Relaxed crystal structures

NaBeSb (P63/mmc), relaxed in PBE:
{"group": "P6_3/mmc", "cell": {"a": 4.163, "c": 9.375}, "sites": [["Na", "2a", 0, 0, 0], ["Be", "2c", "1/3", "2/3", 0.25], ["Sb", "2d", "1/3", "2/3", 0.75]]}

NaBe4As3 (R-3m), relaxed in PBE:
{"group": "R-3m", "cell": {"a": 3.782, "c": 31.347}, "sites": [["Na", "3b", 0, 0, 0.5], ["As", "3a", 0, 0, 0], ["As", "6c", 0, 0, 0.2331], ["Be", "6c", 0, 0, 0.0821], ["Be", "6c", 0, 0, 0.3025]]}

NaBeAs (P4/nmm), relaxed in PBE:
{"group": "P4/nmm", "origin": 2, "cell": {"a": 3.902, "c": 6.909}, "sites": [["Be", "2a", 0.75, 0.25, 0], ["As", "2c", 0.25, 0.25, 0.1926], ["Na", "2c", 0.25, 0.25, 0.6497]]}

NaBe4As3 (P4/mmm), relaxed in PBE:
{"group": "P4/mmm", "cell": {"a": 3.727, "c": 9.503}, "sites": [["Na", "1a", 0, 0, 0], ["As", "1b", 0, 0, 0.5], ["As", "2h", 0.5, 0.5, 0.2103], ["Be", "4i", 0, 0.5, 0.344]]}

NaBe4As3 (Cmcm), relaxed in PBE:
{"group": "Cmcm", "cell": {"a": 3.77, "b": 12.191, "c": 10.869}, "sites": [["Na", "4c", 0, 0.6795, 0.25], ["As", "4c", 0, 0.4052, 0.25], ["As", "8f", 0, 0.131, 0.0489], ["Be", "8f", 0, 0.9621, 0.1351], ["Be", "8f", 0, 0.3224, 0.0561]]}

Na2BeB6 (P4/mmm), relaxed in PBE:
{"group": "P4/mmm", "cell": {"a": 4.196, "c": 6.295}, "sites": [["Na", "2h", 0.5, 0.5, 0.2417], ["Be", "1b", 0, 0, 0.5], ["B", "2g", 0, 0, 0.2022], ["B", "4l", 0.2966, 0, 0]]}

NaBeB6 (R-3m), relaxed in PBE:
{"group": "R-3m", "cell": {"a": 4.862, "c": 20.984}, "sites": [["B", "18h", 0.1224, -0.1224, 0.0672], ["B", "18h", 0.1947, -0.1947, -0.0146], ["Be", "6c", 0, 0, 0.436], ["Na", "6c", 0, 0, 0.1931]]}

Na2Be5As4 (Cm), relaxed in PBE:
{"group": "Cm", "cell": {"a": 7.752, "b": 7.672, "c": 6.469, "beta": 107.69}, "sites": [["Be", "2a", -0.0265, 0, -0.0219], ["Be", "2a", 0.5, 0, 0], ["Be", "4b", 0.2373, 0.2566, -0.0141], ["Be", "2a", 0.0981, 0, 0.3967], ["As", "4b", 0.042, 0.2414, 0.2008], ["As", "2a", 0.1901, 0, 0.7736], ["As", "2a", 0.6731, 0, 0.7723], ["Na", "4b", 0.3834, 0.255, 0.5729]]}

Na2Be5As4 (Imm2), relaxed in PBE:
{"group": "Imm2", "cell": {"a": 7.665, "b": 3.873, "c": 12.331}, "sites": [["Be", "2a", 0, 0, 0.998], ["Be", "2b", 0.5, 0, 0.0096], ["Be", "4c", 0.23, 0.5, 0.0042], ["Be", "2a", 0, 0, 0.2121], ["As", "4c", 0.2415, 0, 0.1113], ["As", "2a", 0, 0, 0.4026], ["As", "2b", 0, 0.5, 0.8923], ["Na", "4c", 0.2767, 0.5, 0.2912]]}

Na2BeSi5 (I-42d), relaxed in PBE:
{"group": "I-42d", "cell": {"a": 5.527, "c": 18.969}, "sites": [["Be", "4a", 0, 0, 0], ["Si", "4b", 0, 0, 0.5], ["Si", "16e", 0.3438, 0.1632, 0.0636], ["Na", "8d", 0.8503, 0.25, 0.125]]}
